Relaxed point defects in Sb8Br16MgCd3Si2 (P3m1)

Each is one defect in a periodic cell, named by the atoms that it adds and removes. Nearby atoms may have rearranged, and its site needn't be the most stable one. Unless it was free, the lattice is the bulk crystal's, which may come from another functional.

One interstitial H atom (Br48Cd9HMg3Sb24Si6, charge +1), relaxed in r2SCAN+rVV10:
91
Lattice="12.0465 6.9551 0 0 13.9101 0 0 0 17.6812" pbc="T T T"
Sb 6.055 5.803 0.832
Sb 0.016 9.26 0.816
Sb 4.048 9.268 0.805
Sb 8.053 9.258 0.815
Sb 2.017 12.712 0.84
Sb 6.024 12.75 0.791
Sb 4.066 16.194 0.844
Sb 8.035 16.224 0.798
Sb 10.053 19.676 0.803
Sb 9.761 12.904 0.937
Sb 0.022 2.003 0.988
Sb 2.285 5.921 0.986
Br 0.009 4.629 4.151
Br 4.037 4.7 4.225
Br 2.09 8.079 4.224
Br 5.961 8.062 4.217
Br 10.109 8.058 4.225
Br 4.029 11.584 4.186
Br 0.01 11.668 4.217
Br 8.034 11.655 4.221
Br 1.961 15.016 4.224
Br 6.114 15.015 4.221
Br 9.983 15.03 4.221
Br 8.042 18.536 4.186
Cd 2.018 3.469 5.735
Cd 0.011 6.949 5.735
Cd 2.02 10.437 5.749
Cd 6.024 10.42 5.748
Cd 10.047 10.423 5.736
Cd 10.047 17.389 5.748
Mg 4.028 6.948 5.755
Cd 8.032 6.938 5.752
Mg 0.01 13.9 5.755
Cd 4.038 13.893 5.753
Mg 8.043 13.9 5.755
Cd 6.048 17.373 5.753
Br 0.009 9.265 7.245
Br 8.04 9.265 7.245
Br 4.026 16.22 7.245
Br 0.01 2.25 7.253
Br 2.069 5.818 7.253
Br 5.968 5.82 7.271
Br 4.021 9.193 7.268
Br 1.956 12.783 7.27
Br 6.101 12.773 7.271
Br 9.998 12.773 7.254
Br 8.049 16.146 7.271
Br 10.11 19.738 7.27
Br 6.254 8.25 10.447
Br 0 11.324 10.448
Br 5.804 15.198 10.444
Br 2.212 1.288 10.461
Br 4.006 4.398 10.46
Br 1.795 8.212 10.463
Br 9.848 8.249 10.462
Br 8.054 11.359 10.468
Br 4.021 11.59 10.528
Br 10.252 15.166 10.469
Br 8.036 18.546 10.529
Br 0.022 4.626 10.634
Si 4.012 2.322 11.181
Si 0.001 9.255 11.186
Si 8.048 9.282 11.184
Si 8.033 4.642 12.717
Si 4.012 11.59 12.716
Si 0.022 4.624 12.819
Br 0.005 9.267 13.386
Br 8.038 9.272 13.384
Br 4.025 16.226 13.381
Br 6.237 5.679 13.457
Br 9.827 5.677 13.463
Br 4.013 9.518 13.461
Br 2.217 12.626 13.456
Br 5.804 12.627 13.467
Br 8.031 16.481 13.466
Br 0.022 2.559 13.583
Br 1.809 5.66 13.582
Br 10.28 12.612 13.581
H 0.042 4.61 15.965
Sb 2.027 8.092 16.835
Sb 6.053 8.102 16.816
Sb 10.066 8.101 16.827
Sb 0.026 11.572 16.819
Sb 4.014 11.58 16.835
Sb 8.028 11.561 16.805
Sb 6.045 15.059 16.799
Sb 10.061 15.079 16.807
Sb 8.037 18.545 16.835
Sb 4.047 4.604 16.857
Sb 2.049 15.046 16.861
Sb 0.008 4.629 17.669

One interstitial H atom (Br48Cd9HMg3Sb24Si6, charge -1), relaxed in r2SCAN+rVV10:
91
Lattice="12.0465 6.9551 0 0 13.9101 0 0 0 17.6812" pbc="T T T"
Sb 3.993 2.314 0.822
Sb 2.002 5.789 0.796
Sb 10.057 5.823 0.849
Sb -0.001 9.268 0.841
Sb 8.046 9.267 0.827
Sb 12.042 9.292 0.773
Sb 10.045 12.743 0.797
Sb 1.989 12.783 0.847
Sb 6 5.794 0.887
Sb 3.998 9.253 0.872
Sb 6.045 12.75 0.885
Sb 8.04 16.206 0.87
Br 1.934 1.121 4.233
Br -0.001 4.635 4.204
Br 4.009 4.715 4.232
Br 2.072 8.066 4.236
Br 5.948 8.071 4.234
Br 10.112 8.075 4.233
Br 4.012 11.59 4.199
Br 0 11.674 4.232
Br 8.035 11.67 4.232
Br 6.097 15.025 4.234
Br 9.972 15.021 4.235
Br 8.034 18.545 4.199
Cd 6.023 3.478 5.739
Cd 8.033 6.952 5.741
Cd 2.006 10.427 5.742
Cd 6.022 10.433 5.74
Cd 4.012 13.908 5.741
Cd 10.04 17.382 5.743
Mg 0 0.003 5.764
Cd 1.998 3.481 5.759
Mg 4.008 6.949 5.764
Cd 10.046 10.435 5.757
Mg 8.037 13.904 5.764
Cd 12.045 13.896 5.766
Br -0.001 2.237 7.28
Br 2.077 5.83 7.281
Br 5.964 5.827 7.273
Br 4.014 9.203 7.273
Br -0.001 9.269 7.261
Br 8.027 9.27 7.252
Br 1.945 12.78 7.275
Br 6.08 12.782 7.273
Br 9.967 12.785 7.281
Br 4.017 16.226 7.253
Br 8.031 16.159 7.273
Br 10.1 19.734 7.274
Br 6.214 8.234 10.448
Br 5.829 15.191 10.447
Br 3.99 4.357 10.485
Br 0.001 4.462 10.478
Br 1.807 8.163 10.489
Br 9.8 8.175 10.466
Br 0.001 11.244 10.489
Br 8.058 11.309 10.485
Br 2.243 15.134 10.468
Br 10.241 15.118 10.489
Br 4.014 11.567 10.552
Br 8.032 18.518 10.552
Si 0.001 9.164 11.24
Si 8.028 9.236 11.207
Si 4.016 16.194 11.207
H 12.045 13.538 12.233
Si 4.018 11.565 12.749
Si 12.044 12.127 12.659
Si 8.031 18.517 12.749
Br 0.001 9.245 13.433
Br 7.991 9.198 13.396
Br 4.053 16.155 13.396
Br 6.212 5.607 13.472
Br 9.806 5.674 13.483
Br 3.97 9.493 13.479
Br 12.03 9.87 13.474
Br 2.244 12.633 13.485
Br 5.839 12.563 13.47
Br 8.076 16.445 13.479
Br 2.036 5.593 13.722
Br 10.005 12.565 13.724
Sb 4.045 4.635 16.849
Sb 0.002 4.652 16.789
Sb 2.011 8.127 16.848
Sb 10.034 8.106 16.819
Sb 2.007 15.065 16.815
Sb 8.024 4.636 16.935
Sb 6.011 8.099 16.892
Sb 0.003 11.592 16.871
Sb 4.024 11.591 16.935
Sb 8.007 11.586 16.852
Sb 6.033 15.053 16.888
Sb 10.037 15.083 16.85
